Relaxed structures: In0.3125Ga0.6875As/In0.1875Ga0.8125As0.75Sb0.25 on GaAs(001)

Each layer is strained to the substrate's lattice, and an alloy is one quasirandom cell.

A superlattice of the two layers (As42Ga34In14Sb6), relaxed in r2SCAN:
96
Lattice="7.9917 0 0 0 7.9917 0 0 0 35.8445" pbc="T T T"
In 0.037 7.902 0.719
In 0.062 4.055 0.765
In 3.964 7.815 0.84
Ga 3.928 4.148 0.876
As 5.928 4.142 2.25
As 6.033 7.859 2.345
As 2.055 4.049 2.434
As 1.966 7.961 2.473
Ga 2.01 2.011 3.826
In 5.981 2.028 3.751
Ga 6.009 5.974 3.824
Ga 1.988 5.998 3.897
As 4.028 5.996 5.244
As 0.069 2.009 5.307
As 3.925 1.999 5.32
As 7.963 5.981 5.275
Ga 4.005 4.022 6.677
Ga 7.985 4.008 6.699
Ga 4.006 7.967 6.679
Ga 7.98 7.977 6.7
As 2.007 4.089 8.047
As 5.973 0.012 8.136
As 5.987 3.993 8.118
As 2.014 7.901 8.063
Ga 2.019 5.982 9.538
Ga 5.977 5.988 9.545
In 2.024 2.01 9.568
Ga 5.969 2.015 9.562
As 0.014 6.002 10.898
As 7.893 1.988 11.015
As 3.985 5.922 10.989
As 4.095 2.092 11.109
Ga 4.007 4.041 12.555
In 7.987 4.032 12.565
In 0.015 7.954 12.595
In 3.993 7.969 12.587
As 2.098 3.989 14.087
As 5.897 4.098 14.075
As 2.009 0.026 14.248
As 5.995 7.898 14.19
Ga 2.035 5.951 15.539
In 5.978 2.031 15.639
Ga 2.023 2.061 15.613
Ga 5.965 5.967 15.606
As 0.026 5.943 16.929
As 3.977 5.969 17.019
As 0.112 2.048 17.124
As 3.89 2.03 17.17
Ga 0.096 7.918 18.355
Ga 3.891 7.944 18.445
Ga 0.021 4.079 18.499
Ga 3.982 4.053 18.545
As 1.982 4.129 19.935
As 6.016 4.116 19.921
As 1.962 7.842 19.897
Sb 6.02 7.924 19.898
In 1.93 1.978 21.344
In 6.109 2.105 21.526
Ga 6 5.939 21.543
Ga 1.988 5.99 21.49
As 3.977 5.974 22.947
As 0.015 5.979 22.956
Sb 3.951 1.995 23.147
As 0.091 2.005 23.16
Ga 0.07 4.048 24.469
Ga 3.914 4.137 24.545
Ga 3.935 7.83 24.531
Ga 0.057 7.934 24.454
As 1.977 7.866 25.948
As 1.971 4.123 25.956
Sb 6.008 4.016 26.065
Sb 6.01 7.965 26.067
In 1.99 2.006 27.448
Ga 1.975 5.986 27.483
Ga 5.991 1.994 27.685
Ga 6.012 5.993 27.691
As 0.056 5.987 28.992
As 3.939 5.979 28.96
As 4.014 2.012 29.09
As 7.963 2.002 29.11
Ga 0.07 7.936 30.44
Ga 3.9 7.946 30.397
Ga 3.987 4.043 30.466
Ga 0.007 4.05 30.468
As 1.995 4.076 31.869
As 5.995 4.129 31.872
As 2.004 7.877 31.898
Sb 5.962 7.892 31.938
In 1.982 1.992 33.385
Ga 2.012 5.953 33.413
In 6.057 2.128 33.484
Ga 5.954 5.891 33.56
As 0.036 5.953 34.841
As 3.933 5.871 34.962
As 0.054 2 35.08
Sb 3.982 2.09 35.22
